Relaxed surfaces of RbVCu2S4 (Ama2)

Miller indices refer to the conventional cell with roughly a = 7.4 Å, b = 18.2 Å, c = 5.4 Å. A slab's termination, or an adsorbate's site, needn't be the most stable one. Unless it was free, the lattice is the bulk crystal's, which may come from another functional.

A (010) slab (8 Cu, 4 Rb, 16 S and 4 V atoms), relaxed in r2SCAN:
32
Lattice="5.3893 0 0 0 7.4051 0 0 0 32.4914" pbc="T T F"
S 1.282 5.554 7.935
Rb 1.444 1.851 8.502
S 4.137 3.765 9.681
V 0.016 5.554 9.655
Cu 2.709 5.554 9.7
S 4.137 7.343 9.681
S 1.265 5.554 11.495
Cu 5.305 3.705 11.638
Cu 5.305 7.403 11.638
S 1.261 1.851 11.794
S 4.127 0.069 13.588
Cu 2.7 1.851 13.572
V 5.388 1.851 13.613
S 4.127 3.633 13.588
Rb 1.332 5.554 14.988
S 1.275 1.851 15.349
S 3.97 5.554 17.142
Rb 4.027 1.851 17.503
S 1.432 3.772 18.903
Cu 0.005 5.554 18.919
V 2.694 5.554 18.879
S 1.432 7.336 18.903
S 3.956 5.554 20.697
Cu 2.61 0.002 20.853
Cu 2.61 3.7 20.853
S 3.96 1.851 20.996
S 1.442 0.062 22.81
Cu 0.014 1.851 22.791
V 2.71 1.851 22.836
S 1.442 3.64 22.81
Rb 4.138 5.554 23.989
S 3.976 1.851 24.556
